Relaxed structures: Zr5GaSn2

One point defect at a time was put into Zr5GaSn2: Zr vacancy (6-fold site); Zr vacancy (15-fold site); Zr-on-Sn antisite. The perfect cell has 32 atoms. Its lattice was held, and the atoms relaxed.

Zr5GaSn2 (C2/c), relaxed in r2SCAN:
{"group": "C2/c", "cell": {"a": 12.481, "b": 11.192, "c": 5.522, "beta": 116.26}, "sites": [["Ga", "4e", 0, 0, 0.25], ["Sn", "8f", 0.1642, 0.336, 0.1642], ["Zr", "4e", 0, 0.5, 0.75], ["Zr", "8f", 0.0761, 0.2134, 0.5763], ["Zr", "8f", 0.2132, 0.0763, 0.2134]]}

Zr5GaSn2 (C2/c), relaxed in PBEsol:
{"group": "C2/c", "cell": {"a": 12.364, "b": 11.109, "c": 5.426, "beta": 116.03}, "sites": [["Ga", "4e", 0, 0.0001, 0.25], ["Sn", "8f", 0.1646, 0.3356, 0.1647], ["Zr", "4e", 0, 0.4999, 0.75], ["Zr", "8f", 0.0759, 0.2135, 0.5762], ["Zr", "8f", 0.2133, 0.076, 0.2134]]}

A neutral Zr vacancy (6-fold site) in Zr5GaSn2 (C2/c), 32-atom cell, relaxed in r2SCAN:
{"group": "C2", "cell": {"a": 12.481, "b": 11.192, "c": 11.044, "beta": 116.26}, "sites": [["Ga", "2a", 0, 0.9985, 0], ["Ga", "2b", 0, 0.0026, 0.5], ["Ga", "4c", 0.004, 0.0003, 0.2534], ["Sn", "4c", 0.1591, 0.6594, 0.7093], ["Sn", "4c", 0.1608, 0.3384, 0.9658], ["Sn", "4c", 0.1626, 0.3388, 0.4498], ["Sn", "4c", 0.164, 0.6633, 0.1989], ["Zr", "2b", 0, 0.4959, 0.5], ["Zr", "4c", 0.001, 0.5, 0.2292], ["Zr", "4c", 0.0755, 0.2173, 0.6643], ["Zr", "4c", 0.0757, 0.7856, 0.4128], ["Zr", "4c", 0.0776, 0.7904, 0.9122], ["Zr", "4c", 0.0784, 0.208, 0.1648], ["Zr", "4c", 0.206, 0.9216, 0.7271], ["Zr", "4c", 0.2073, 0.0762, 0.9787], ["Zr", "4c", 0.2175, 0.924, 0.2331], ["Zr", "4c", 0.218, 0.0782, 0.4863]]}

A neutral Zr vacancy (6-fold site) in Zr5GaSn2 (C2/c), 32-atom cell, relaxed in PBEsol:
{"group": "C2", "cell": {"a": 12.364, "b": 11.109, "c": 10.852, "beta": 116.03}, "sites": [["Ga", "2a", 0, 0.0021, 0], ["Ga", "2b", 0, 0.9988, 0.5], ["Ga", "4c", 0.004, 0.0003, 0.7535], ["Sn", "4c", 0.1608, 0.6605, 0.2095], ["Sn", "4c", 0.1608, 0.3388, 0.465], ["Sn", "4c", 0.163, 0.6626, 0.6978], ["Sn", "4c", 0.1632, 0.3377, 0.9514], ["Zr", "2a", 0, 0.4968, 0], ["Zr", "4c", 0.0009, 0.5001, 0.7333], ["Zr", "4c", 0.0756, 0.7851, 0.9125], ["Zr", "4c", 0.0758, 0.2166, 0.1644], ["Zr", "4c", 0.0773, 0.7906, 0.4118], ["Zr", "4c", 0.0776, 0.2089, 0.6645], ["Zr", "4c", 0.207, 0.9224, 0.2276], ["Zr", "4c", 0.2076, 0.0763, 0.479], ["Zr", "4c", 0.2171, 0.9236, 0.7325], ["Zr", "4c", 0.2178, 0.0776, 0.9864]]}

A neutral Zr vacancy (15-fold site) in Zr5GaSn2 (C2/c), 32-atom cell, relaxed in r2SCAN:
31
Lattice="5.5962 -5.5962 2.7611 5.5962 5.5962 -2.7611 0 0 11.0444" pbc="T T T"
Ga 5.612 5.569 -1.355
Zr 2.395 0.841 0.003
Sn 7.439 1.825 -0.017
Zr 4.74 3.18 0.006
Zr 5.575 0.014 1.398
Ga 5.578 5.548 1.381
Sn 7.46 -1.818 2.699
Zr 2.401 -0.884 2.784
Zr 8.795 0.862 2.776
Sn 3.69 1.826 2.776
Zr 6.432 3.173 2.762
Zr 4.79 -3.215 2.859
Zr 5.61 0.067 4.139
Sn 3.759 -1.807 5.525
Zr 8.747 -0.893 5.51
Zr 2.365 0.875 5.515
Sn 7.473 1.844 5.55
Zr 4.755 3.194 5.513
Ga 11.166 -0.006 6.878
Zr 5.589 0.052 6.906
Zr 4.801 -3.197 8.174
Sn 7.469 -1.8 8.347
Zr 2.391 -0.851 8.263
Zr 8.812 0.843 8.271
Sn 3.751 1.855 8.272
Zr 6.45 3.209 8.282
Zr 5.572 0.006 9.649
Zr 6.438 -3.231 11.033
Sn 3.765 -1.855 11.045
Zr 8.814 -0.829 11.06
Ga 5.596 -5.595 12.425

A neutral Zr vacancy (15-fold site) in Zr5GaSn2 (C2/c), 32-atom cell, relaxed in PBEsol:
31
Lattice="5.5546 -5.5546 2.7131 5.5546 5.5546 -2.7131 0 0 10.8525" pbc="T T T"
Zr 2.385 0.83 0
Sn 7.39 1.808 -0.015
Zr 4.71 3.154 0.007
Ga 0.021 -0.019 1.388
Zr 5.53 0.009 1.376
Ga 5.538 5.515 1.354
Sn 7.403 -1.814 2.66
Zr 2.388 -0.887 2.737
Zr 8.719 0.845 2.725
Sn 3.643 1.819 2.723
Zr 6.382 3.153 2.714
Zr 4.754 -3.185 2.811
Zr 5.564 0.071 4.063
Sn 3.732 -1.8 5.428
Zr 8.677 -0.876 5.412
Zr 2.356 0.862 5.424
Zr 4.723 3.171 5.415
Sn 7.422 1.842 5.451
Ga 11.081 0 6.758
Zr 5.551 0.051 6.781
Zr 4.769 -3.165 8.031
Zr 2.374 -0.838 8.119
Zr 8.742 0.833 8.13
Sn 3.72 1.843 8.129
Zr 6.398 3.182 8.139
Sn 7.416 -1.794 8.194
Zr 5.531 -0.002 9.486
Zr 6.385 -3.199 10.842
Sn 3.732 -1.851 10.853
Zr 8.755 -0.823 10.868
Ga 5.556 -5.55 12.21

A neutral Zr-on-Sn antisite in Zr5GaSn2 (C2/c), 32-atom cell, relaxed in r2SCAN:
32
Lattice="5.5962 -5.5962 2.7611 5.5962 5.5962 -2.7611 0 0 11.0444" pbc="T T T"
Zr 2.348 0.844 -0.006
Zr 4.775 3.141 0.007
Zr 7.517 1.915 0.078
Ga 11.162 -0.023 1.377
Zr 5.7 0.094 1.421
Zr 4.743 -3.227 2.735
Zr 2.361 -0.856 2.737
Sn 7.437 -1.857 2.783
Zr 8.8 0.811 2.79
Sn 3.734 1.819 2.769
Zr 6.393 3.216 2.784
Zr 5.588 -0.013 4.19
Ga 11.177 0.008 4.15
Sn 3.698 -1.893 5.435
Zr 6.429 -3.222 5.515
Zr 8.798 -0.86 5.528
Zr 2.386 0.841 5.52
Sn 7.429 1.835 5.542
Zr 4.735 3.2 5.516
Ga 0.009 0.009 6.905
Zr 5.549 -0.031 6.853
Ga 5.597 5.57 6.892
Zr 4.734 -3.195 8.291
Sn 7.425 -1.85 8.256
Zr 2.408 -0.857 8.283
Zr 8.823 0.853 8.285
Sn 3.753 1.851 8.268
Zr 6.466 3.214 8.278
Zr 5.703 0.106 9.611
Zr 6.449 -3.234 11.044
Zr 8.734 -0.826 11.035
Sn 3.814 -1.786 11.073

A neutral Zr-on-Sn antisite in Zr5GaSn2 (C2/c), 32-atom cell, relaxed in PBEsol:
32
Lattice="5.5546 -5.5546 2.7131 5.5546 5.5546 -2.7131 0 0 10.8525" pbc="T T T"
Zr 2.344 0.834 -0.008
Zr 4.744 3.118 0.005
Zr 7.473 1.911 0.103
Ga 11.079 -0.023 1.352
Zr 5.642 0.078 1.387
Zr 4.716 -3.208 2.684
Sn 7.388 -1.847 2.731
Zr 2.341 -0.844 2.686
Zr 8.731 0.806 2.746
Sn 3.705 1.811 2.718
Zr 6.346 3.189 2.742
Zr 5.547 -0.014 4.1
Ga 11.099 0.007 4.078
Sn 3.67 -1.878 5.342
Zr 6.379 -3.187 5.422
Zr 8.733 -0.849 5.431
Zr 2.377 0.836 5.426
Sn 7.372 1.82 5.445
Zr 4.703 3.176 5.418
Zr 5.507 -0.032 6.744
Ga 5.555 5.529 6.773
Zr 4.698 -3.169 8.143
Sn 7.372 -1.836 8.118
Zr 2.39 -0.85 8.135
Zr 8.751 0.846 8.138
Sn 3.722 1.84 8.129
Zr 6.416 3.18 8.131
Ga 5.564 -5.542 9.497
Zr 5.648 0.097 9.458
Zr 6.4 -3.199 10.849
Zr 8.67 -0.817 10.842
Sn 3.775 -1.785 10.875
